Relaxed structures from a DFT study of the etch step CH3Cl(g) → CH3 (on 1 Ti) + Cl (on 1 Ti) (CH3Cl breaking its C-Cl bond) on bare C54-TiSi2(001)

They can include metastable forms and reference structures, such as a clean host or a free molecule. Learned potentials proposed many of the starting structures, and made any amorphous part.

A slab (CClH3Si64Ti32), relaxed in r2SCAN+rVV10 with the first 48 atoms held:
101
Lattice="12.5473 0 0 -1.763 12.492 0 0 0 22.5" pbc="T T F"
Si 4.962 0.254 6
Ti 2.242 0.781 6
Si 12.07 1.307 6
Si 9.447 1.816 6
Ti 6.727 2.342 6
Si 4.008 2.869 6
Si 1.384 3.377 6
Ti 11.212 3.904 6
Si 8.493 4.43 6
Si 5.869 4.939 6
Ti 3.15 5.465 6
Si 0.43 5.992 6
Si 10.354 6.5 6
Ti 7.634 7.027 6
Si 4.915 7.553 6
Si 2.292 8.062 6
Ti -0.428 8.588 6
Si 9.4 9.115 6
Si 6.776 9.623 6
Ti 4.057 10.15 6
Si 1.338 10.676 6
Si -1.286 11.184 6
Ti 8.542 11.711 6
Si 5.822 12.238 6
Ti 0 0 8.127
Si 9.828 0.527 8.127
Si 7.204 1.035 8.127
Ti 4.485 1.562 8.127
Si 1.765 2.088 8.127
Si 11.689 2.596 8.127
Ti 8.97 3.123 8.127
Si 6.25 3.65 8.127
Si 3.627 4.158 8.127
Ti 0.907 4.684 8.127
Si 10.735 5.211 8.127
Si 8.112 5.719 8.127
Ti 5.392 6.246 8.127
Si 2.673 6.773 8.127
Si 0.049 7.281 8.127
Ti 9.877 7.808 8.127
Si 7.158 8.334 8.127
Si 4.534 8.842 8.127
Ti 1.815 9.369 8.127
Si -0.905 9.896 8.127
Si 9.019 10.404 8.127
Ti 6.299 10.931 8.127
Si 3.58 11.457 8.127
Si 0.956 11.965 8.127
Ti 2.699 3.121 10.243
Ti -0.879 6.245 10.248
Ti 8.088 9.368 10.246
Ti 4.514 12.491 10.245
Si 3.537 0.576 10.288
Si 0.905 1.082 10.275
Si 8.068 2.053 10.261
Si 5.433 2.541 10.288
Si -0.037 3.691 10.314
Si 9.881 4.196 10.253
Ti 7.18 4.684 10.346
Si 4.485 5.181 10.261
Si 1.854 5.665 10.289
Si 8.93 6.824 10.291
Si 6.3 7.318 10.261
Ti 3.603 7.809 10.347
Si 0.907 8.3 10.262
Si 10.825 8.788 10.288
Si 5.351 9.949 10.289
Si 2.722 10.441 10.261
Ti 0.026 10.929 10.336
Si 9.881 11.42 10.259
Si 7.249 11.911 10.288
Ti 10.757 1.562 10.351
Si 11.283 0.023 12.386
Ti 8.6 0.73 12.381
Si 3.175 1.938 12.446
Si 10.209 3.09 12.366
Si 7.7 3.155 12.398
Ti 5.046 3.867 12.38
Si 2.292 4.326 12.444
Ti 9.338 5.512 12.389
Si 6.659 6.213 12.391
Si 4.147 6.292 12.398
Ti 1.452 6.984 12.385
Ti 5.753 8.638 12.386
Si 3.067 9.333 12.392
Si 0.555 9.416 12.393
Ti 10.417 10.096 12.388
Ti 2.178 11.76 12.391
Si -0.508 12.422 12.379
Si 5.85 1.176 12.467
Ti 0.39 2.384 12.468
Si -0.465 5.079 12.47
Si 11.241 7.437 12.462
Si 8.508 8.188 12.468
Si 7.667 10.545 12.466
Si 4.924 11.308 12.464
Cl 0.192 2.193 15.037
H 0.189 4.513 15.508
H 1.836 3.804 15.557
C 0.798 3.684 15.856
H 0.691 3.514 16.923

A slab (CClH3Si64Ti32), relaxed in r2SCAN+rVV10 with the first 48 atoms held:
101
Lattice="12.5473 0 0 -1.763 12.492 0 0 0 22.5" pbc="T T F"
Si 4.962 0.254 6
Ti 2.242 0.781 6
Si 12.07 1.307 6
Si 9.447 1.816 6
Ti 6.727 2.342 6
Si 4.008 2.869 6
Si 1.384 3.377 6
Ti 11.212 3.904 6
Si 8.493 4.43 6
Si 5.869 4.939 6
Ti 3.15 5.465 6
Si 0.43 5.992 6
Si 10.354 6.5 6
Ti 7.634 7.027 6
Si 4.915 7.553 6
Si 2.292 8.062 6
Ti -0.428 8.588 6
Si 9.4 9.115 6
Si 6.776 9.623 6
Ti 4.057 10.15 6
Si 1.338 10.676 6
Si -1.286 11.184 6
Ti 8.542 11.711 6
Si 5.822 12.238 6
Ti 0 0 8.127
Si 9.828 0.527 8.127
Si 7.204 1.035 8.127
Ti 4.485 1.562 8.127
Si 1.765 2.088 8.127
Si 11.689 2.596 8.127
Ti 8.97 3.123 8.127
Si 6.25 3.65 8.127
Si 3.627 4.158 8.127
Ti 0.907 4.684 8.127
Si 10.735 5.211 8.127
Si 8.112 5.719 8.127
Ti 5.392 6.246 8.127
Si 2.673 6.773 8.127
Si 0.049 7.281 8.127
Ti 9.877 7.808 8.127
Si 7.158 8.334 8.127
Si 4.534 8.842 8.127
Ti 1.815 9.369 8.127
Si -0.905 9.896 8.127
Si 9.019 10.404 8.127
Ti 6.299 10.931 8.127
Si 3.58 11.457 8.127
Si 0.956 11.965 8.127
Ti 11.66 6.25 10.245
Ti 8.086 9.368 10.246
Ti 4.52 12.487 10.245
Si 3.538 0.548 10.269
Si 0.91 1.07 10.282
Si 8.07 2.056 10.26
Si 5.429 2.538 10.283
Ti 2.7 3.123 10.282
Si -0.034 3.698 10.306
Si 9.875 4.197 10.255
Ti 7.17 4.683 10.344
Si 4.476 5.189 10.262
Si 1.852 5.693 10.273
Si 8.93 6.824 10.292
Si 6.298 7.317 10.26
Ti 3.605 7.806 10.345
Si 0.894 8.31 10.257
Si 10.823 8.792 10.291
Si 5.352 9.945 10.288
Si 2.736 10.432 10.257
Ti 0.024 10.933 10.333
Si 9.884 11.413 10.255
Si 7.249 11.912 10.288
Ti 10.764 1.564 10.357
Si 11.26 0.002 12.378
Ti 8.589 0.731 12.382
Si 3.277 1.803 12.385
Ti 0.386 2.389 12.444
Si 10.202 3.089 12.372
Si 7.688 3.162 12.395
Ti 5.035 3.862 12.367
Si 2.169 4.457 12.394
Ti 9.353 5.52 12.392
Si 6.686 6.221 12.394
Si 4.162 6.294 12.403
Ti 1.443 7.018 12.387
Ti 5.757 8.636 12.389
Si 3.064 9.304 12.38
Si 0.541 9.444 12.377
Ti 10.405 10.093 12.395
Ti 2.196 11.732 12.393
Si -0.512 12.421 12.397
Si 5.869 1.156 12.481
Si -0.464 5.09 12.468
Si 11.259 7.434 12.468
Si 8.496 8.194 12.473
Si 7.653 10.547 12.468
Si 4.926 11.299 12.461
Cl 0.3 2.157 15
H -0.548 4.315 15.49
H 1.24 4.249 15.571
C 0.313 3.754 15.844
H 0.256 3.541 16.907
